Relaxed crystal structures

Ca5Si2O8(CO3) (P21/c), relaxed in r2SCAN:
{"group": "P2_1/c", "cell": {"a": 14.145, "b": 6.687, "c": 10.456, "beta": 101.34}, "sites": [["Ca", "4e", 0.0445, 0.0609, 0.2602], ["Ca", "4e", 0.111, 0.7417, 0.0323], ["Ca", "4e", 0.3262, 0.0081, 0.1332], ["Ca", "4e", 0.3307, 0.0085, 0.5458], ["Ca", "4e", 0.4264, 0.6599, 0.3594], ["Si", "4e", 0.1044, 0.2497, 0.0265], ["Si", "4e", 0.4434, 0.223, 0.3665], ["C", "4e", 0.2196, 0.6995, 0.3113], ["O", "4e", 0.0305, 0.1617, 0.8991], ["O", "4e", 0.0338, 0.1522, 0.6161], ["O", "4e", 0.1288, 0.7181, 0.2924], ["O", "4e", 0.1653, 0.0685, 0.1094], ["O", "4e", 0.17, 0.0767, 0.4768], ["O", "4e", 0.2638, 0.6974, 0.214], ["O", "4e", 0.2704, 0.6881, 0.4288], ["O", "4e", 0.3888, 0.1668, 0.7347], ["O", "4e", 0.4031, 0.505, 0.8607], ["O", "4e", 0.4179, 0.164, 0.9946], ["O", "4e", 0.4406, 0.7415, 0.1265]]}

Ca20Si8O33(CO3)3 (P1), relaxed in r2SCAN:
{"group": "P1", "cell": {"a": 14.065, "b": 6.693, "c": 10.514, "alpha": 90.04, "beta": 101.76, "gamma": 89.8}, "sites": [["Ca", "1a", 0.0445, 0.0609, 0.2602], ["Ca", "1a", 0.9473, 0.5433, 0.232], ["Ca", "1a", 0.9594, 0.9293, 0.7315], ["Ca", "1a", 0.0477, 0.4295, 0.7544], ["Ca", "1a", 0.1125, 0.7423, 0.0125], ["Ca", "1a", 0.8884, 0.2554, 0.4725], ["Ca", "1a", 0.893, 0.2567, 0.9586], ["Ca", "1a", 0.1269, 0.7266, 0.5169], ["Ca", "1a", 0.332, 0.0197, 0.1259], ["Ca", "1a", 0.6703, 0.505, 0.359], ["Ca", "1a", 0.6773, 0.9853, 0.864], ["Ca", "1a", 0.3263, 0.4877, 0.6199], ["Ca", "1a", 0.3256, -0.0101, 0.5327], ["Ca", "1a", 0.6683, 0.5047, 0.9512], ["Ca", "1a", 0.6732, 0.9837, 0.4467], ["Ca", "1a", 0.343, 0.4818, 0.034], ["Ca", "1a", 0.4079, 0.6522, 0.3751], ["Ca", "1a", 0.577, 0.1524, 0.1356], ["Ca", "1a", 0.5761, 0.3333, 0.6362], ["Ca", "1a", 0.4283, 0.8355, 0.8446], ["Si", "1a", 0.1104, 0.2398, 0.0304], ["Si", "1a", 0.9026, 0.7434, 0.4651], ["Si", "1a", 0.9006, 0.7424, 0.9729], ["Si", "1a", 0.104, 0.241, 0.5247], ["Si", "1a", 0.4445, 0.2202, 0.3601], ["Si", "1a", 0.5538, 0.7201, 0.1292], ["Si", "1a", 0.5642, 0.7732, 0.6295], ["Si", "1a", 0.4461, 0.2697, 0.8566], ["C", "1a", 0.7829, 0.1925, 0.1845], ["C", "1a", 0.7834, 0.2947, 0.6874], ["C", "1a", 0.2206, 0.7923, 0.811], ["O", "1a", 0.2707, 0.6865, 0.4473], ["O", "1a", 0.0397, 0.1538, 0.8985], ["O", "1a", 0.9707, 0.6482, 0.5951], ["O", "1a", 0.9803, 0.8153, 0.1018], ["O", "1a", 0.032, 0.3428, 0.3985], ["O", "1a", 0.0307, 0.1488, 0.6114], ["O", "1a", 0.9676, 0.6414, 0.8795], ["O", "1a", 0.9789, 0.8172, 0.375], ["O", "1a", 0.036, 0.3352, 0.1154], ["O", "1a", 0.8748, 0.2033, 0.2028], ["O", "1a", 0.8752, 0.2733, 0.7094], ["O", "1a", 0.129, 0.7691, 0.7923], ["O", "1a", 0.1687, 0.0512, 0.1121], ["O", "1a", 0.8341, 0.5707, 0.3818], ["O", "1a", 0.8418, 0.9296, 0.8947], ["O", "1a", 0.1675, 0.4107, 0.6153], ["O", "1a", 0.1645, 0.0665, 0.4688], ["O", "1a", 0.8322, 0.5724, 0.0205], ["O", "1a", 0.8396, 0.9266, 0.51], ["O", "1a", 0.1796, 0.4169, 0.9923], ["O", "1a", 0.7392, 0.1973, 0.2812], ["O", "1a", 0.7386, 0.2968, 0.7829], ["O", "1a", 0.264, 0.798, 0.7154], ["O", "1a", 0.7313, 0.1836, 0.0674], ["O", "1a", 0.7344, 0.3086, 0.5692], ["O", "1a", 0.2714, 0.8037, 0.9294], ["O", "1a", 0.3913, 0.1525, 0.729], ["O", "1a", 0.62, 0.6651, 0.7623], ["O", "1a", 0.6154, 0.8295, 0.2568], ["O", "1a", 0.3863, 0.3397, 0.2322], ["O", "1a", 0.4082, 0.4997, 0.8502], ["O", "1a", 0.6063, -0.0001, 0.6346], ["O", "1a", 0.5917, 0.4898, 0.132], ["O", "1a", 0.4016, 0.9941, 0.349], ["O", "1a", 0.4204, 0.1679, 0.9884], ["O", "1a", 0.5868, 0.6587, 0.5014], ["O", "1a", 0.5791, 0.83, 0], ["O", "1a", 0.4238, 0.3289, 0.4909], ["O", "1a", 0.4371, 0.7431, 0.1255], ["O", "1a", 0.5611, 0.2308, 0.3631], ["O", "1a", 0.5631, 0.2503, 0.8663], ["O", "1a", 0.4482, 0.757, 0.6246]]}

Ca20Si8O33(CO3)3 (P1), relaxed in BEEF-vdW:
{"group": "P1", "cell": {"a": 14.207, "b": 6.821, "c": 10.679, "alpha": 89.95, "beta": 101.44, "gamma": 90.18}, "sites": [["Ca", "1a", 0.0445, 0.0609, 0.2602], ["Ca", "1a", 0.9489, 0.5436, 0.2423], ["Ca", "1a", 0.9612, 0.9362, 0.7516], ["Ca", "1a", 0.0457, 0.4375, 0.7695], ["Ca", "1a", 0.1274, 0.7221, 0.0539], ["Ca", "1a", 0.8925, 0.2435, 0.4783], ["Ca", "1a", 0.8893, 0.2562, 0.9726], ["Ca", "1a", 0.1136, 0.7707, 0.5564], ["Ca", "1a", 0.323, 0.992, 0.1435], ["Ca", "1a", 0.6751, 0.5058, 0.3718], ["Ca", "1a", 0.6758, 0.9856, 0.8703], ["Ca", "1a", 0.3367, 0.4871, 0.6534], ["Ca", "1a", 0.3387, 0.0247, 0.5555], ["Ca", "1a", 0.6689, 0.5066, 0.9546], ["Ca", "1a", 0.6714, 0.9801, 0.4575], ["Ca", "1a", 0.3311, 0.4946, 0.0603], ["Ca", "1a", 0.4083, 0.6582, 0.3431], ["Ca", "1a", 0.5723, 0.1648, 0.1532], ["Ca", "1a", 0.5761, 0.3293, 0.6421], ["Ca", "1a", 0.4325, 0.8332, 0.8797], ["Si", "1a", 0.1054, 0.2462, 0.0294], ["Si", "1a", 0.9027, 0.7445, 0.4775], ["Si", "1a", 0.903, 0.7426, 0.9838], ["Si", "1a", 0.1108, 0.2496, 0.5249], ["Si", "1a", 0.446, 0.22, 0.3725], ["Si", "1a", 0.567, 0.7221, 0.1378], ["Si", "1a", 0.5543, 0.7678, 0.629], ["Si", "1a", 0.4484, 0.272, 0.8754], ["C", "1a", 0.7816, 0.1929, 0.1927], ["C", "1a", 0.7842, 0.2953, 0.6926], ["C", "1a", 0.2244, 0.8011, 0.8128], ["O", "1a", 0.2703, 0.6962, 0.1996], ["O", "1a", 0.0285, 0.1644, 0.904], ["O", "1a", 0.9722, 0.6632, 0.6096], ["O", "1a", 0.9798, 0.8118, 0.1148], ["O", "1a", 0.0318, 0.323, 0.3992], ["O", "1a", 0.0444, 0.1611, 0.623], ["O", "1a", 0.9708, 0.6536, 0.8895], ["O", "1a", 0.9809, 0.8198, 0.3902], ["O", "1a", 0.0367, 0.3485, 0.1195], ["O", "1a", 0.8735, 0.2027, 0.2067], ["O", "1a", 0.8754, 0.2769, 0.7096], ["O", "1a", 0.133, 0.7814, 0.7901], ["O", "1a", 0.1627, 0.0666, 0.1129], ["O", "1a", 0.8394, 0.5657, 0.3985], ["O", "1a", 0.8412, 0.9264, 0.9075], ["O", "1a", 0.1752, 0.4382, 0.5908], ["O", "1a", 0.1741, 0.0675, 0.48], ["O", "1a", 0.8338, 0.5709, 0.0276], ["O", "1a", 0.8382, 0.9241, 0.5185], ["O", "1a", 0.1717, 0.4109, 0.9746], ["O", "1a", 0.7416, 0.2006, 0.2918], ["O", "1a", 0.7413, 0.2953, 0.7895], ["O", "1a", 0.2704, 0.7997, 0.7178], ["O", "1a", 0.7284, 0.183, 0.0789], ["O", "1a", 0.7328, 0.3071, 0.5775], ["O", "1a", 0.2727, 0.8151, 0.9281], ["O", "1a", 0.392, 0.1735, 0.7416], ["O", "1a", 0.6043, 0.6504, 0.7588], ["O", "1a", 0.6233, 0.8381, 0.2637], ["O", "1a", 0.4001, 0.3261, 0.2383], ["O", "1a", 0.409, 0.4984, 0.8732], ["O", "1a", 0.5966, 0.9933, 0.6443], ["O", "1a", 0.6041, 0.4941, 0.1483], ["O", "1a", 0.4034, 0.9963, 0.3688], ["O", "1a", 0.4255, 0.15, 0.9984], ["O", "1a", 0.5849, 0.6666, 0.5027], ["O", "1a", 0.5924, 0.817, 0.0053], ["O", "1a", 0.4158, 0.335, 0.4959], ["O", "1a", 0.4509, 0.7454, 0.1268], ["O", "1a", 0.5637, 0.2317, 0.3874], ["O", "1a", 0.564, 0.2536, 0.8761], ["O", "1a", 0.4359, 0.7522, 0.6135]]}

Ca20Si8O33(CO3)3 (P1), relaxed in r2SCAN:
{"group": "P1", "cell": {"a": 14.212, "b": 6.663, "c": 10.437, "alpha": 91.05, "beta": 100.47, "gamma": 89.12}, "sites": [["Ca", "1a", 0.0445, 0.0609, 0.2602], ["Ca", "1a", 0.9645, 0.5592, 0.2507], ["Ca", "1a", 0.9524, 0.9405, 0.7438], ["Ca", "1a", 0.04, 0.4413, 0.7592], ["Ca", "1a", 0.1096, 0.7482, 0.033], ["Ca", "1a", 0.8887, 0.2296, 0.4667], ["Ca", "1a", 0.8856, 0.2665, 0.9725], ["Ca", "1a", 0.1061, 0.7509, 0.5256], ["Ca", "1a", 0.3104, 0.0366, 0.1385], ["Ca", "1a", 0.6774, 0.5207, 0.3789], ["Ca", "1a", 0.6759, 0.9976, 0.8773], ["Ca", "1a", 0.3191, 0.5173, 0.6501], ["Ca", "1a", 0.3267, -0.0149, 0.5592], ["Ca", "1a", 0.6712, 0.5165, 0.9651], ["Ca", "1a", 0.6602, 1.026, 0.4557], ["Ca", "1a", 0.3168, 0.5195, 0.0479], ["Ca", "1a", 0.4506, 0.5453, 0.3497], ["Ca", "1a", 0.5735, 0.1749, 0.1584], ["Ca", "1a", 0.5798, 0.349, 0.658], ["Ca", "1a", 0.4287, 0.8516, 0.8837], ["Si", "1a", 0.0966, 0.2559, 0.0224], ["Si", "1a", 0.8924, 0.7508, 0.4765], ["Si", "1a", 0.8956, 0.7538, 0.9815], ["Si", "1a", 0.104, 0.2411, 0.5293], ["Si", "1a", 0.2446, 0.5961, 0.306], ["Si", "1a", 0.5575, 0.734, 0.145], ["Si", "1a", 0.5557, 0.7849, 0.6503], ["Si", "1a", 0.4416, 0.2981, 0.869], ["C", "1a", 0.7791, 0.2033, 0.1926], ["C", "1a", 0.7795, 0.3058, 0.6932], ["C", "1a", 0.2145, 0.8187, 0.8136], ["O", "1a", 0.5511, 0.2806, 0.3688], ["O", "1a", 0.0242, 0.1687, 0.8956], ["O", "1a", 0.9671, 0.6666, 0.6028], ["O", "1a", 0.9715, 0.8341, 0.1085], ["O", "1a", 0.0273, 0.3192, 0.4041], ["O", "1a", 0.0353, 0.1453, 0.6214], ["O", "1a", 0.9635, 0.6548, 0.8859], ["O", "1a", 0.9629, 0.8547, 0.3884], ["O", "1a", 0.0261, 0.3498, 0.1147], ["O", "1a", 0.869, 0.2155, 0.209], ["O", "1a", 0.869, 0.2845, 0.7078], ["O", "1a", 0.1261, 0.7864, 0.7982], ["O", "1a", 0.1545, 0.0735, 0.1035], ["O", "1a", 0.8374, 0.5634, 0.3943], ["O", "1a", 0.8357, 0.9391, 0.9028], ["O", "1a", 0.1634, 0.4274, 0.6099], ["O", "1a", 0.1718, 0.0671, 0.478], ["O", "1a", 0.8282, 0.5851, 0.0289], ["O", "1a", 0.8221, 0.9216, 0.5244], ["O", "1a", 0.1632, 0.4254, 0.9728], ["O", "1a", 0.7354, 0.201, 0.2913], ["O", "1a", 0.7361, 0.3044, 0.7925], ["O", "1a", 0.2571, 0.8246, 0.7134], ["O", "1a", 0.7276, 0.1979, 0.0762], ["O", "1a", 0.7276, 0.3241, 0.578], ["O", "1a", 0.2664, 0.8373, 0.9284], ["O", "1a", 0.3957, 0.2141, 0.7206], ["O", "1a", 0.619, 0.678, 0.7769], ["O", "1a", 0.6077, 0.8398, 0.2801], ["O", "1a", 0.3974, 0.5234, 0.8722], ["O", "1a", 0.5961, 0.0113, 0.6454], ["O", "1a", 0.5993, 0.5065, 0.1478], ["O", "1a", 0.4113, 0.1805, 0.994], ["O", "1a", 0.5679, 0.6522, 0.5212], ["O", "1a", 0.5826, 0.8519, 0.0194], ["O", "1a", 0.4418, 0.7414, 0.137], ["O", "1a", 0.5571, 0.2745, 0.8802], ["O", "1a", 0.4444, 0.7811, 0.6683], ["O", "1a", 0.1348, 0.6282, 0.3215], ["O", "1a", 0.26, 0.7425, 0.1878], ["O", "1a", 0.3157, 0.6647, 0.4451], ["O", "1a", 0.3006, 0.3869, 0.262]]}
